Relaxed structures from a DFT study of these cases, among others:
- a bilayer of WSSe (S-W-Se from the bottom) on MoSSe (S-Mo-Se from the bottom) in AbA BcB stacking; sites lettered from the bottom, anions in capitals, strained to a common lattice
- a bilayer of WSSe (S-W-Se from the bottom) on MoSSe (S-Mo-Se from the bottom) in AbA CaC stacking; sites lettered from the bottom, anions in capitals, strained to a common lattice
- a bilayer of WSSe (S-W-Se from the bottom) on MoSSe (S-Mo-Se from the bottom) midway between AbA BcB and AbA CaC stacking; sites lettered from the bottom, anions in capitals, strained to a common lattice
- a bilayer of WSSe (S-W-Se from the bottom) on MoSSe (S-Mo-Se from the bottom) in AbA AbA stacking; sites lettered from the bottom, anions in capitals, strained to a common lattice
- a bilayer of WSSe (S-W-Se from the bottom) on MoSSe (S-Mo-Se from the bottom) sliding from AbA BcB to AbA CaC stacking; sites lettered from the bottom, anions in capitals, strained to a common lattice
- a bilayer of WSSe (S-W-Se from the bottom) on MoSSe (S-Mo-Se from the bottom) with its upper layer shifted 1/6 of the cell's long diagonal from AbA AbA stacking; sites lettered from the bottom, anions in capitals, strained to a common lattice
- a bilayer of WSSe (S-W-Se from the bottom) on MoSSe (S-Mo-Se from the bottom) with its upper layer shifted 5/12 of the cell's long diagonal from AbA AbA stacking; sites lettered from the bottom, anions in capitals, strained to a common lattice
- a bilayer of WSSe (S-W-Se from the bottom) on MoSSe (S-Mo-Se from the bottom) with its upper layer shifted 7/12 of the cell's long diagonal from AbA AbA stacking; sites lettered from the bottom, anions in capitals, strained to a common lattice

They can include metastable forms, forms that only their symmetry keeps from distorting, and reference structures, such as a clean host or a free molecule. Many lattices were held, and may come from another functional.

A free-standing sheet (1 Mo, 2 S, 2 Se and 1 W atoms), relaxed in r2SCAN+rVV10:
6
Lattice="2.8026 -1.6181 0 2.8026 1.6181 0 0 0 24" pbc="T T F"
S 0 0 6.877
Mo 1.868 0 8.402
Se 0 0 10.097
S 0 0 13.89
W 1.868 0 15.422
Se 0 0 17.123

A free-standing sheet (1 Mo, 2 S, 2 Se and 1 W atoms), relaxed in r2SCAN+rVV10 with the layers' lateral shift held:
6
Lattice="2.8026 -1.6181 0 2.8026 1.6181 0 0 0 24" pbc="T T F"
S 0.003 0 7.004
Mo 1.869 0 8.529
Se 5.602 0 10.224
S 0.937 0 13.763
W 2.802 0 15.295
Se 0.932 0 16.996

A free-standing sheet (1 Mo, 2 S, 2 Se and 1 W atoms), relaxed in r2SCAN+rVV10:
6
Lattice="2.8026 -1.6181 0 2.8026 1.6181 0 0 0 24" pbc="T T F"
S 0 0 7.183
Mo 1.868 0 8.708
Se 0 0 10.402
S 1.868 0 13.585
W 3.737 0 15.117
Se 1.868 0 16.818

A free-standing sheet (1 Mo, 2 S, 2 Se and 1 W atoms), relaxed in r2SCAN+rVV10 with the layers' lateral shift held:
6
Lattice="2.8026 -1.6181 0 2.8026 1.6181 0 0 0 24" pbc="T T F"
S 5.604 0 7.15
Mo 1.868 0 8.675
Se 0.002 0 10.37
S 2.334 0 13.617
W 4.204 0 15.149
Se 2.336 0 16.85

A free-standing sheet (1 Mo, 2 S, 2 Se and 1 W atoms), relaxed in r2SCAN+rVV10 with the layers' lateral shift held:
6
Lattice="2.8026 -1.6181 0 2.8026 1.6181 0 0 0 24" pbc="T T F"
S 0 0 7.121
Mo 1.868 0 8.646
Se 0 0 10.341
S 2.803 0 13.646
W 4.671 0 15.179
Se 2.802 0 16.879

A free-standing sheet (1 Mo, 2 S, 2 Se and 1 W atoms), relaxed in r2SCAN+rVV10 with the layers' lateral shift held:
6
Lattice="2.8026 -1.6181 0 2.8026 1.6181 0 0 0 24" pbc="T T F"
S 0.001 0 7.137
Mo 1.869 0 8.662
Se 5.604 0 10.357
S 3.271 0 13.63
W 5.138 0 15.163
Se 3.268 0 16.863

A free-standing sheet (1 Mo, 2 S, 2 Se and 1 W atoms), relaxed in r2SCAN+rVV10:
6
Lattice="2.8026 -1.6181 0 2.8026 1.6181 0 0 0 24" pbc="T T F"
S 0 0 7.164
Mo 1.868 0 8.69
Se 0 0 10.384
S 3.737 0 13.603
W 0 0 15.135
Se 3.737 0 16.836

A free-standing sheet (1 Mo, 2 S, 2 Se and 1 W atoms), relaxed in r2SCAN+rVV10 with the layers' lateral shift held:
6
Lattice="2.8026 -1.6181 0 2.8026 1.6181 0 0 0 24" pbc="T T F"
S 5.603 0 7.001
Mo 1.868 0 8.527
Se 0.003 0 10.222
S 4.668 0 13.766
W 0.934 0 15.298
Se 4.673 0 16.999

A free-standing sheet (1 Mo, 2 S, 2 Se and 1 W atoms), relaxed in rev-vdW-DF2:
6
Lattice="2.7979 -1.6154 0 2.7979 1.6154 0 0 0 24" pbc="T T F"
S 0 0 6.885
Mo 1.865 0 8.421
Se 0 0 10.134
S 0 0 13.847
W 1.865 0 15.394
Se 0 0 17.115

A free-standing sheet (1 Mo, 2 S, 2 Se and 1 W atoms), relaxed in rev-vdW-DF2 with the layers' lateral shift held:
6
Lattice="2.7979 -1.6154 0 2.7979 1.6154 0 0 0 24" pbc="T T F"
S 0.003 0 7.008
Mo 1.866 0 8.544
Se 5.592 0 10.258
S 0.935 0 13.724
W 2.798 0 15.271
Se 0.93 0 16.992

A free-standing sheet (1 Mo, 2 S, 2 Se and 1 W atoms), relaxed in rev-vdW-DF2:
6
Lattice="2.7979 -1.6154 0 2.7979 1.6154 0 0 0 24" pbc="T T F"
S 0 0 7.199
Mo 1.865 0 8.735
Se 0 0 10.448
S 1.865 0 13.534
W 3.731 0 15.08
Se 1.865 0 16.802

A free-standing sheet (1 Mo, 2 S, 2 Se and 1 W atoms), relaxed in rev-vdW-DF2 with the layers' lateral shift held:
6
Lattice="2.7979 -1.6154 0 2.7979 1.6154 0 0 0 24" pbc="T T F"
S 5.594 0 7.163
Mo 1.865 0 8.699
Se 0.002 0 10.412
S 2.33 0 13.57
W 4.197 0 15.116
Se 2.333 0 16.838

A free-standing sheet (1 Mo, 2 S, 2 Se and 1 W atoms), relaxed in rev-vdW-DF2 with the layers' lateral shift held:
6
Lattice="2.7979 -1.6154 0 2.7979 1.6154 0 0 0 24" pbc="T T F"
S -0.001 0 7.129
Mo 1.865 0 8.666
Se 0 0 10.379
S 2.798 0 13.603
W 4.663 0 15.15
Se 2.798 0 16.871

A free-standing sheet (1 Mo, 2 S, 2 Se and 1 W atoms), relaxed in rev-vdW-DF2 with the layers' lateral shift held:
6
Lattice="2.7979 -1.6154 0 2.7979 1.6154 0 0 0 24" pbc="T T F"
S 0.001 0 7.147
Mo 1.866 0 8.683
Se 5.595 0 10.396
S 3.266 0 13.585
W 5.129 0 15.132
Se 3.263 0 16.853

A free-standing sheet (1 Mo, 2 S, 2 Se and 1 W atoms), relaxed in rev-vdW-DF2:
6
Lattice="2.7979 -1.6154 0 2.7979 1.6154 0 0 0 24" pbc="T T F"
S 0 0 7.175
Mo 1.865 0 8.711
Se 0 0 10.423
S 3.731 0 13.557
W 0 0 15.105
Se 3.731 0 16.825

A free-standing sheet (1 Mo, 2 S, 2 Se and 1 W atoms), relaxed in rev-vdW-DF2 with the layers' lateral shift held:
6
Lattice="2.7979 -1.6154 0 2.7979 1.6154 0 0 0 24" pbc="T T F"
S 5.593 0 7.005
Mo 1.865 0 8.541
Se 0.003 0 10.254
S 4.66 0 13.728
W 0.933 0 15.274
Se 4.666 0 16.996

A free-standing sheet (1 Mo, 2 S, 2 Se and 1 W atoms), relaxed in optB86b-vdW:
6
Lattice="2.796 -1.6143 0 2.796 1.6143 0 0 0 24" pbc="T T F"
S 0 0 6.881
Mo 1.864 0 8.418
Se 0 0 10.131
S 0 0 13.85
W 1.864 0 15.397
Se 0 0 17.119

A free-standing sheet (1 Mo, 2 S, 2 Se and 1 W atoms), relaxed in optB86b-vdW with the layers' lateral shift held:
6
Lattice="2.796 -1.6143 0 2.796 1.6143 0 0 0 24" pbc="T T F"
S 0.003 0 7.001
Mo 1.864 0 8.538
Se 5.589 0 10.251
S 0.935 0 13.73
W 2.796 0 15.277
Se 0.929 0 16.999

A free-standing sheet (1 Mo, 2 S, 2 Se and 1 W atoms), relaxed in optB86b-vdW:
6
Lattice="2.796 -1.6143 0 2.796 1.6143 0 0 0 24" pbc="T T F"
S 0 0 7.19
Mo 1.864 0 8.726
Se 0 0 10.439
S 1.864 0 13.541
W 3.728 0 15.089
Se 1.864 0 16.811

A free-standing sheet (1 Mo, 2 S, 2 Se and 1 W atoms), relaxed in optB86b-vdW with the layers' lateral shift held:
6
Lattice="2.796 -1.6143 0 2.796 1.6143 0 0 0 24" pbc="T T F"
S 5.59 0 7.153
Mo 1.864 0 8.69
Se 0.002 0 10.403
S 2.329 0 13.578
W 4.194 0 15.125
Se 2.331 0 16.847

A free-standing sheet (1 Mo, 2 S, 2 Se and 1 W atoms), relaxed in optB86b-vdW with the layers' lateral shift held:
6
Lattice="2.796 -1.6143 0 2.796 1.6143 0 0 0 24" pbc="T T F"
S -0.001 0 7.121
Mo 1.864 0 8.658
Se 0 0 10.371
S 2.796 0 13.61
W 4.66 0 15.158
Se 2.796 0 16.879

A free-standing sheet (1 Mo, 2 S, 2 Se and 1 W atoms), relaxed in optB86b-vdW with the layers' lateral shift held:
6
Lattice="2.796 -1.6143 0 2.796 1.6143 0 0 0 24" pbc="T T F"
S 0.001 0 7.139
Mo 1.864 0 8.676
Se 5.591 0 10.388
S 3.263 0 13.592
W 5.126 0 15.14
Se 3.261 0 16.861

A free-standing sheet (1 Mo, 2 S, 2 Se and 1 W atoms), relaxed in optB86b-vdW:
6
Lattice="2.796 -1.6143 0 2.796 1.6143 0 0 0 24" pbc="T T F"
S 0 0 7.169
Mo 1.864 0 8.706
Se 0 0 10.419
S 3.728 0 13.561
W 0 0 15.11
Se 3.728 0 16.831

A free-standing sheet (1 Mo, 2 S, 2 Se and 1 W atoms), relaxed in optB86b-vdW with the layers' lateral shift held:
6
Lattice="2.796 -1.6143 0 2.796 1.6143 0 0 0 24" pbc="T T F"
S 5.589 0 6.997
Mo 1.864 0 8.534
Se 0.003 0 10.248
S 4.657 0 13.733
W 0.932 0 15.281
Se 4.663 0 17.003

A free-standing sheet (1 Mo, 2 S, 2 Se and 1 W atoms), relaxed in LDA:
6
Lattice="2.7595 -1.5932 0 2.7595 1.5932 0 0 0 24" pbc="T T F"
S 0 0 6.905
Mo 1.84 0 8.426
Se 0 0 10.122
S 0 0 13.855
W 1.84 0 15.388
Se 0 0 17.094

A free-standing sheet (1 Mo, 2 S, 2 Se and 1 W atoms), relaxed in LDA with the layers' lateral shift held:
6
Lattice="2.7595 -1.5932 0 2.7595 1.5932 0 0 0 24" pbc="T T F"
S 0.002 0 7.05
Mo 1.84 0 8.571
Se 5.516 0 10.267
S 0.922 0 13.71
W 2.759 0 15.244
Se 0.918 0 16.95

A free-standing sheet (1 Mo, 2 S, 2 Se and 1 W atoms), relaxed in LDA:
6
Lattice="2.7595 -1.5932 0 2.7595 1.5932 0 0 0 24" pbc="T T F"
S 0 0 7.29
Mo 1.84 0 8.81
Se 0 0 10.507
S 1.84 0 13.47
W 3.679 0 15.004
Se 1.84 0 16.711

A free-standing sheet (1 Mo, 2 S, 2 Se and 1 W atoms), relaxed in LDA with the layers' lateral shift held:
6
Lattice="2.7595 -1.5932 0 2.7595 1.5932 0 0 0 24" pbc="T T F"
S 5.517 0 7.244
Mo 1.84 0 8.764
Se 0.002 0 10.461
S 2.298 0 13.516
W 4.139 0 15.05
Se 2.301 0 16.756

A free-standing sheet (1 Mo, 2 S, 2 Se and 1 W atoms), relaxed in LDA with the layers' lateral shift held:
6
Lattice="2.7595 -1.5932 0 2.7595 1.5932 0 0 0 24" pbc="T T F"
S 5.518 0 7.203
Mo 1.84 0 8.724
Se 0.001 0 10.42
S 2.76 0 13.557
W 4.599 0 15.091
Se 2.759 0 16.797

A free-standing sheet (1 Mo, 2 S, 2 Se and 1 W atoms), relaxed in LDA with the layers' lateral shift held:
6
Lattice="2.7595 -1.5932 0 2.7595 1.5932 0 0 0 24" pbc="T T F"
S 0.001 0 7.224
Mo 1.84 0 8.745
Se 5.518 0 10.441
S 3.221 0 13.535
W 5.059 0 15.07
Se 3.218 0 16.776

A free-standing sheet (1 Mo, 2 S, 2 Se and 1 W atoms), relaxed in LDA:
6
Lattice="2.7595 -1.5932 0 2.7595 1.5932 0 0 0 24" pbc="T T F"
S 0 0 7.259
Mo 1.84 0 8.781
Se 0 0 10.476
S 3.679 0 13.5
W 0 0 15.035
Se 3.679 0 16.741

A free-standing sheet (1 Mo, 2 S, 2 Se and 1 W atoms), relaxed in LDA with the layers' lateral shift held:
6
Lattice="2.7595 -1.5932 0 2.7595 1.5932 0 0 0 24" pbc="T T F"
S 5.517 0 7.046
Mo 1.839 0 8.567
Se 0.002 0 10.263
S 4.597 0 13.714
W 0.92 0 15.248
Se 4.601 0 16.954

A free-standing sheet (1 Mo, 2 S, 2 Se and 1 W atoms), relaxed in r2SCAN+rVV10 with the layers' lateral shift held:
6
Lattice="2.8026 -1.6181 0 2.8026 1.6181 0 0 0 24" pbc="T T F"
S 2.802 1.615 7.068
Mo 1.868 -0.001 8.593
Se 2.803 -1.614 10.288
S 2.803 0.401 13.699
W 4.671 0.405 15.231
Se 2.802 0.407 16.932
